Relaxed structures from a DFT study of a regular Si-N bond near the interface of Si3N4 on the polar faces of GaN

They can include metastable forms and reference structures, such as a clean host or a free molecule. Learned potentials proposed many of the starting structures, and made any amorphous part.

A reaction's end (Ga75H23N146OSi50), relaxed in HSE06:
295
Lattice="11.4786 0 0 -0.4415 11.4701 0 -0.2932 -0.2245 23.9293" pbc="T T T"
H 7.355 10.333 0.039
N 0.07 6.645 0.541
N 10.182 1.271 0.567
N 9.225 4.449 0.692
N 7.056 1.993 0.847
N 0.785 3.562 0.84
N 6.229 5.035 0.798
N 3.108 5.771 0.842
N 2.209 8.883 0.842
N 10.59 9.687 0.806
N 4.346 11.104 0.805
N 1.749 0.515 0.884
N 8.367 7.409 0.943
N 5.307 8.097 0.914
N 4.03 2.731 0.981
N 7.464 10.426 1.036
Ga 8.815 2.509 1.266
Ga 10.994 4.893 1.424
Ga 4.803 6.274 1.421
Ga 1.83 7.037 1.35
Ga 10.194 7.884 1.36
Ga 0.894 10.231 1.398
Ga 9.27 11.025 1.363
Ga 6.583 0.296 1.469
Ga 3.458 0.93 1.511
Ga 0.391 1.709 1.461
Ga 5.842 3.235 1.524
Ga 2.628 4.072 1.456
Ga 7.931 5.618 1.496
Ga 3.962 9.353 1.514
Ga 7.043 8.643 1.576
N 8.838 2.531 3.311
N 11.01 4.849 3.349
N 1.737 7.103 3.341
N 10.157 7.873 3.324
N 9.257 10.954 3.344
N 6.575 0.216 3.425
N 3.519 0.964 3.449
N 0.399 1.757 3.408
N 2.61 4.015 3.407
N 7.929 5.583 3.412
N 4.853 6.33 3.391
N 3.949 9.382 3.429
N 0.86 10.155 3.367
N 5.726 3.294 3.451
N 7.04 8.631 3.481
Ga 1.729 0.469 4.03
Ga 10.121 1.256 4.029
Ga 7.071 2.009 4.004
Ga 3.95 2.76 4.046
Ga 0.846 3.535 4.022
Ga 9.255 4.287 4.007
Ga 3.063 5.819 3.987
Ga -0.009 6.619 4.019
Ga 8.401 7.367 4.036
Ga 2.159 8.877 4.023
Ga 10.575 9.671 3.993
Ga 7.493 10.443 4.031
Ga 6.156 5.07 4.056
Ga 5.267 8.097 4.068
Ga 4.39 11.171 4.081
N 1.721 0.468 5.991
N 10.123 1.236 5.989
N 7.041 1.995 5.967
N 3.933 2.758 5.995
N 0.842 3.526 5.973
N 9.247 4.29 5.957
N 6.149 5.055 5.99
N 3.052 5.816 5.952
N -0.034 6.596 5.967
N 8.377 7.363 5.975
N 5.256 8.106 6.001
N 2.158 8.886 5.973
N 10.564 9.661 5.952
N 7.483 10.425 5.981
N 4.375 11.17 6.02
Ga 6.59 0.217 6.621
Ga 3.48 0.979 6.638
Ga 0.41 1.745 6.64
Ga 8.794 2.507 6.609
Ga 5.705 3.259 6.604
Ga 2.608 4.037 6.614
Ga 11.011 4.804 6.604
Ga 7.919 5.572 6.581
Ga 4.81 6.314 6.613
Ga 1.741 7.096 6.598
Ga 10.137 7.892 6.612
Ga 7.031 8.636 6.59
Ga 3.922 9.38 6.619
Ga 0.84 10.16 6.637
Ga 9.246 10.92 6.626
N 7.899 5.575 8.514
N 1.735 7.092 8.538
N 7.013 8.632 8.531
N 6.565 0.198 8.577
N 3.468 0.974 8.59
N 0.409 1.735 8.61
N 8.777 2.504 8.557
N 5.685 3.244 8.553
N 2.598 4.025 8.569
N 11.013 4.798 8.552
N 4.804 6.294 8.556
N 10.129 7.911 8.56
N 3.91 9.361 8.557
N 0.837 10.154 8.603
N 9.233 10.912 8.584
Ga 9.224 4.309 9.131
Ga -0.036 6.607 9.144
Ga 8.352 7.363 9.128
Ga 5.25 8.086 9.148
Ga 10.105 1.231 9.2
Ga 7.006 1.983 9.196
Ga 3.917 2.758 9.226
Ga 0.853 3.521 9.248
Ga 6.146 5.023 9.163
Ga 3.03 5.806 9.206
Ga 2.152 8.861 9.223
Ga 7.46 10.4 9.198
Ga 4.336 11.143 9.185
Ga 1.728 0.449 9.289
Ga 10.565 9.684 9.293
N 8.349 7.38 11.041
N 10.069 1.241 11.138
N 9.206 4.342 11.05
N 6.15 4.98 11.111
N 3.011 5.801 11.15
N -0.056 6.635 11.062
N 5.25 8.04 11.082
N 4.283 11.086 11.119
N 6.992 1.956 11.159
N 3.905 2.758 11.179
N 0.837 3.529 11.241
N 2.153 8.826 11.174
N 7.432 10.39 11.163
N 1.73 0.428 11.27
N 10.562 9.743 11.323
Ga 10.965 4.865 11.649
Ga 6.48 0.152 11.722
Ga 8.774 2.564 11.679
Ga 7.878 5.622 11.71
Ga 4.805 6.242 11.709
Ga 10.094 7.898 11.734
Ga 6.998 8.584 11.707
Ga 0.359 1.711 11.844
Ga 5.675 3.217 11.785
Ga 1.678 7.049 11.814
Ga 3.934 9.274 11.752
Ga 3.502 0.963 11.863
Ga 2.611 4.052 11.926
Ga 9.128 10.998 11.865
Ga 0.94 10.1 11.999
H 0.206 1.514 13.386
H 3.779 1.129 13.453
N 8.901 2.948 13.525
N 6.084 -0.015 13.551
N 10.781 5.184 13.578
N 8.072 5.767 13.625
N 5.016 6.071 13.603
N 9.981 7.804 13.627
N 6.965 8.265 13.594
N 1.385 7.116 13.732
N 4.053 8.646 13.737
N 2.949 4.265 13.802
N 8.992 -0.018 13.917
N 5.568 3.117 13.881
N 1.606 9.799 13.928
H -0.029 4.525 14.001
H 6.537 3.361 14.108
Si 9.135 4.559 14.064
Si 8.383 7.404 14.141
H 4.257 9.579 14.123
Si -0.235 6.819 14.25
Si 5.481 7.582 14.189
H 0.461 2.659 14.42
Si 4.547 4.628 14.37
Si 2.38 8.311 14.472
H 9.304 10.966 14.455
Si 5.573 1.316 14.572
Si 6.935 11.16 14.624
Si 8.805 1.703 14.672
N 0.555 3.387 15.13
Si 0.931 10.581 15.211
N 7.238 1.356 15.279
Si 2.171 3.902 15.267
N 1.539 0.789 15.475
N 10.695 10.611 15.557
N 9.189 4.296 15.728
N 10.107 1.819 15.805
N 8.434 7.84 15.845
N 4.627 0.452 15.899
N 3.348 2.733 15.857
N 5.655 7.623 15.898
N 6.558 10.153 15.93
N -0.408 6.762 15.992
Si 10.609 3.434 16.129
N 4.681 4.819 16.106
Si -0.107 0.775 16.157
N 2.779 8.019 16.166
Si 3.005 1.174 16.293
H 9.045 5.087 16.34
N 1.937 5.244 16.393
Si 6.995 8.557 16.431
Si 9.784 7.558 16.859
Si 4.348 7.912 16.905
N 1.273 10.02 16.865
Si 5.223 10.849 16.907
Si 4.501 3.332 16.998
H 6.354 2.017 17.064
Si 0.476 5.733 17.131
Si 3.417 5.381 17.216
Si -0.395 10.176 17.198
N 4.202 9.563 17.522
N 11.06 4.202 17.565
Si 2.475 9.144 17.59
N 5.646 2.339 17.727
H 6.766 6.069 17.818
N -0.207 0.297 17.852
N 10.299 8.889 17.863
N 2.57 1.352 17.95
N 9.37 6.418 18.054
N 4.024 6.691 18.114
N 6.983 8.718 18.143
N 6.759 0.094 18.165
N 3.459 3.989 18.219
H 2.018 0.603 18.338
H 8.589 2.249 18.272
N 0.578 6.714 18.577
N 9.474 2.22 18.765
Si 7.888 6.018 18.766
Si 7.271 10.313 18.83
Si 9.975 3.88 18.936
Si 2.674 2.712 18.993
Si 10.15 0.686 19.111
Si 5.869 1.273 19.164
N 8.313 4.451 19.285
Si 10.531 6.482 19.344
N 2.074 8.827 19.334
N 8.887 10.62 19.307
Si 10.064 9.285 19.55
Si 6.447 8.108 19.737
Si 4.243 6.261 19.835
Si 1.572 7.237 19.929
N 4.928 -0.034 20.001
N 10.863 4.92 20.019
N 1.293 2.979 20.053
N 3.815 2.318 20.188
N 5.407 4.909 20.173
N 7.478 6.863 20.234
N 6.428 2.486 20.339
N 2.521 5.825 20.285
N 9.875 7.766 20.266
N 4.848 7.915 20.301
N 6.598 9.751 20.314
Si 7.126 4.061 20.419
N 2.074 0.321 20.529
N -0.084 9.893 20.52
Si 1.033 4.618 20.599
Si 1.672 10.054 20.566
N 10.728 0.949 20.695
Si 4.954 3.361 20.771
Si 4.761 9.766 20.816
Si 3.703 0.754 20.859
Si 0.844 1.474 20.87
H -0.481 10.737 20.938
Si 8.686 7.376 21.446
N 0.668 7.334 21.534
H 0.087 8.17 21.473
N 3.111 9.926 21.681
Si 7.28 10.106 21.906
N 7.421 4.381 22.132
N 8.503 0.218 22.221
N 0.664 4.757 22.301
N 8.187 8.733 22.298
Si 10.003 1.266 22.389
N 9.55 6.064 22.362
N 5.53 10.179 22.405
N 3.998 0.948 22.546
N 10.006 3.066 22.497
N 4.846 3.604 22.469
N 0.473 1.567 22.602
H 5.553 6.171 22.602
H 7.778 0.762 22.703
H 2.496 4.131 22.744
Si -0.184 6.22 22.65
O 2.384 3.164 22.756
Si 8.976 4.427 22.831
Si 5.946 4.795 22.972
Si 4.058 10.836 22.984
Si 0.23 3.254 23.051
Si 3.832 2.486 23.21
H 1.063 1.004 23.274
H 10.211 9.454 23.718
H 5.056 7.932 23.826
H 1.979 8.669 23.752
H 8.021 7.333 23.861
